Relaxed crystal structures

Ir3Ge5 (P21/c), relaxed in r2SCAN:
{"group": "P2_1/c", "cell": {"a": 6.659, "b": 14.72, "c": 12.058, "beta": 116.81}, "sites": [["Ir", "4e", 0.0475, 0.252, 0.2582], ["Ir", "4e", 0.0761, 0.5451, 0.2706], ["Ir", "4e", 0.2358, 0.6646, 0.9885], ["Ir", "4e", 0.2279, 0.6695, 0.6287], ["Ir", "4e", 0.4319, 0.0949, 0.1062], ["Ir", "4e", 0.437, 0.0932, 0.6054], ["Ge", "4e", 0.068, 0.1554, 0.1002], ["Ge", "4e", 0.0708, 0.1622, 0.4338], ["Ge", "4e", 0.1373, 0.1065, 0.6705], ["Ge", "4e", 0.1387, 0.1081, 0.8915], ["Ge", "4e", 0.2584, 0.5085, 0.9244], ["Ge", "4e", 0.2609, 0.5128, 0.7034], ["Ge", "4e", 0.3337, 0.565, 0.1693], ["Ge", "4e", 0.3392, 0.5644, 0.5042], ["Ge", "4e", 0.3861, 0.75, 0.8482], ["Ge", "4e", 0.4488, 0.2442, 0.3562]]}

Rh3Ge5 (P21/c), relaxed in r2SCAN:
{"group": "P2_1/c", "cell": {"a": 6.659, "b": 14.625, "c": 11.997, "beta": 116.79}, "sites": [["Rh", "4e", 0.0452, 0.252, 0.2573], ["Rh", "4e", 0.0775, 0.5467, 0.271], ["Rh", "4e", 0.2353, 0.6664, 0.988], ["Rh", "4e", 0.2259, 0.6706, 0.6296], ["Rh", "4e", 0.4335, 0.0957, 0.1067], ["Rh", "4e", 0.4398, 0.0939, 0.606], ["Ge", "4e", 0.0675, 0.1549, 0.1005], ["Ge", "4e", 0.0694, 0.1606, 0.4319], ["Ge", "4e", 0.1364, 0.1069, 0.6692], ["Ge", "4e", 0.1396, 0.109, 0.8921], ["Ge", "4e", 0.2582, 0.5095, 0.9251], ["Ge", "4e", 0.26, 0.513, 0.703], ["Ge", "4e", 0.3324, 0.5652, 0.1692], ["Ge", "4e", 0.3376, 0.5651, 0.5035], ["Ge", "4e", 0.3823, 0.7501, 0.8479], ["Ge", "4e", 0.448, 0.2448, 0.3533]]}

Ir3Sn5 (P21/c), relaxed in r2SCAN:
{"group": "P2_1/c", "cell": {"a": 7.182, "b": 15.769, "c": 13.085, "beta": 116.73}, "sites": [["Ir", "4e", 0.0516, 0.2566, 0.2605], ["Ir", "4e", 0.0734, 0.543, 0.2711], ["Ir", "4e", 0.2279, 0.6657, 0.9842], ["Ir", "4e", 0.2049, 0.675, 0.617], ["Ir", "4e", 0.4377, 0.0933, 0.1115], ["Ir", "4e", 0.4379, 0.0941, 0.6032], ["Sn", "4e", 0.0819, 0.1575, 0.1108], ["Sn", "4e", 0.0757, 0.1711, 0.4363], ["Sn", "4e", 0.1441, 0.1081, 0.6709], ["Sn", "4e", 0.1484, 0.1079, 0.8986], ["Sn", "4e", 0.259, 0.5084, 0.9244], ["Sn", "4e", 0.2668, 0.5198, 0.7026], ["Sn", "4e", 0.3249, 0.5673, 0.1673], ["Sn", "4e", 0.3377, 0.5686, 0.5001], ["Sn", "4e", 0.3737, 0.7495, 0.8431], ["Sn", "4e", 0.4556, 0.2444, 0.3603]]}

Rh3Si5 (P21/c), relaxed in r2SCAN:
{"group": "P2_1/c", "cell": {"a": 6.409, "b": 14.122, "c": 11.508, "beta": 116.63}, "sites": [["Rh", "4e", 0.0462, 0.2473, 0.2549], ["Rh", "4e", 0.0822, 0.5446, 0.2719], ["Rh", "4e", 0.235, 0.6657, 0.9939], ["Rh", "4e", 0.2318, 0.6671, 0.6324], ["Rh", "4e", 0.4295, 0.0981, 0.1117], ["Rh", "4e", 0.4349, 0.0942, 0.6039], ["Si", "4e", 0.0495, 0.1485, 0.0928], ["Si", "4e", 0.0707, 0.1563, 0.4307], ["Si", "4e", 0.1332, 0.1102, 0.6706], ["Si", "4e", 0.1408, 0.1132, 0.8914], ["Si", "4e", 0.2562, 0.5111, 0.9246], ["Si", "4e", 0.2564, 0.5127, 0.7048], ["Si", "4e", 0.3288, 0.5568, 0.1645], ["Si", "4e", 0.3501, 0.5632, 0.5078], ["Si", "4e", 0.3795, 0.7489, 0.8552], ["Si", "4e", 0.4457, 0.221, 0.3023]]}
